Relaxed crystal structures

LiGaTiO4 (Imma), relaxed in r2SCAN:
{"group": "Imma", "cell": {"a": 5.713, "b": 5.961, "c": 8.172}, "sites": [["Li", "4d", 0.25, 0.25, 0.75], ["Ti", "4a", 0, 0, 0], ["Ga", "4e", 0, 0.25, 0.3623], ["O", "8h", 0, -0.001, 0.2324], ["O", "8i", 0.2341, 0.25, 0.0003]]}

NaLiMoO4 (Imma), relaxed in PBEsol:
{"group": "Imma", "cell": {"a": 6.303, "b": 6.189, "c": 8.67}, "sites": [["Li", "4d", 0.25, 0.25, 0.75], ["Na", "4a", 0, 0, 0], ["Mo", "4e", 0, 0.25, 0.3832], ["O", "8h", 0, 0.0139, 0.2663], ["O", "8i", 0.2722, 0.25, -0.0027]]}

LiAgMoO4 (Imma), relaxed in r2SCAN:
{"group": "Imma", "cell": {"a": 6.628, "b": 6.053, "c": 8.924}, "sites": [["Li", "4d", 0.25, 0.25, 0.75], ["Ag", "4a", 0, 0, 0], ["Mo", "4e", 0, 0.25, 0.3779], ["O", "8h", 0, 0.0066, 0.2642], ["O", "8i", 0.2854, 0.25, 0.0045]]}

NaLiWO4 (Imma), relaxed in r2SCAN:
{"group": "Imma", "cell": {"a": 6.313, "b": 6.209, "c": 8.701}, "sites": [["Li", "4d", 0.25, 0.25, 0.75], ["Na", "4a", 0, 0, 0], ["W", "4e", 0, 0.25, 0.3824], ["O", "8h", 0, 0.0134, 0.2652], ["O", "8i", 0.2711, 0.25, -0.002]]}

NaLiWO4 (Cmcm), relaxed in r2SCAN:
{"group": "Cmcm", "cell": {"a": 6.285, "b": 9.266, "c": 6.475}, "sites": [["Li", "4c", 0, 0.663, 0.25], ["Na", "4a", 0, 0, 0], ["W", "4c", 0, 0.3636, 0.25], ["O", "8f", 0, 0.2562, 0.0221], ["O", "8g", 0.2201, 0.4849, 0.25]]}

NaLiWO4 (Cc), relaxed in r2SCAN:
{"group": "Cc", "cell": {"a": 5.439, "b": 9.24, "c": 8.766, "beta": 79.29}, "sites": [["Na", "4a", 0.03, -0.039, 0.01], ["Li", "4a", 0.6098, 0.123, 0.8999], ["W", "4a", 0.6228, 0.2006, 0.2831], ["O", "4a", 0.7391, 0.1405, 0.0909], ["O", "4a", 0.4357, 0.0608, 0.3844], ["O", "4a", 0.8776, 0.2307, 0.3802], ["O", "4a", 0.4496, 0.3635, 0.271]]}

NaLiWO4 (Cmcm), relaxed in r2SCAN:
{"group": "Cmcm", "cell": {"a": 6.119, "b": 8.634, "c": 7.19}, "sites": [["Li", "4a", 0, 0, 0], ["Na", "4c", 0, 0.7075, 0.25], ["W", "4c", 0, 0.3413, 0.25], ["O", "8f", 0, 0.2225, 0.0489], ["O", "8g", 0.2368, 0.4622, 0.25]]}

LiMgVO4 (Imma), no spin, relaxed in r2SCAN:
{"group": "Imma", "cell": {"a": 5.754, "b": 5.959, "c": 8.146}, "sites": [["Li", "4c", 0.25, 0.25, 0.25], ["Mg", "4a", 0, 0, 0], ["V", "4e", 0, 0.25, 0.6222], ["O", "8h", 0, 0.0181, 0.7433], ["O", "8i", 0.2495, 0.25, 0.9999]]}

NaLiMoO4 (I212121), no spin, relaxed in r2SCAN:
{"group": "I2_12_12_1", "cell": {"a": 6.266, "b": 7.208, "c": 8.037}, "sites": [["Na", "4a", 0.0403, 0, 0.25], ["Li", "4b", 0.25, 0.6241, 0], ["Mo", "4c", 0, 0.25, 0.8372], ["O", "8d", 0.0056, 0.4486, 0.9652], ["O", "8d", 0.2378, 0.2563, 0.7159]]}
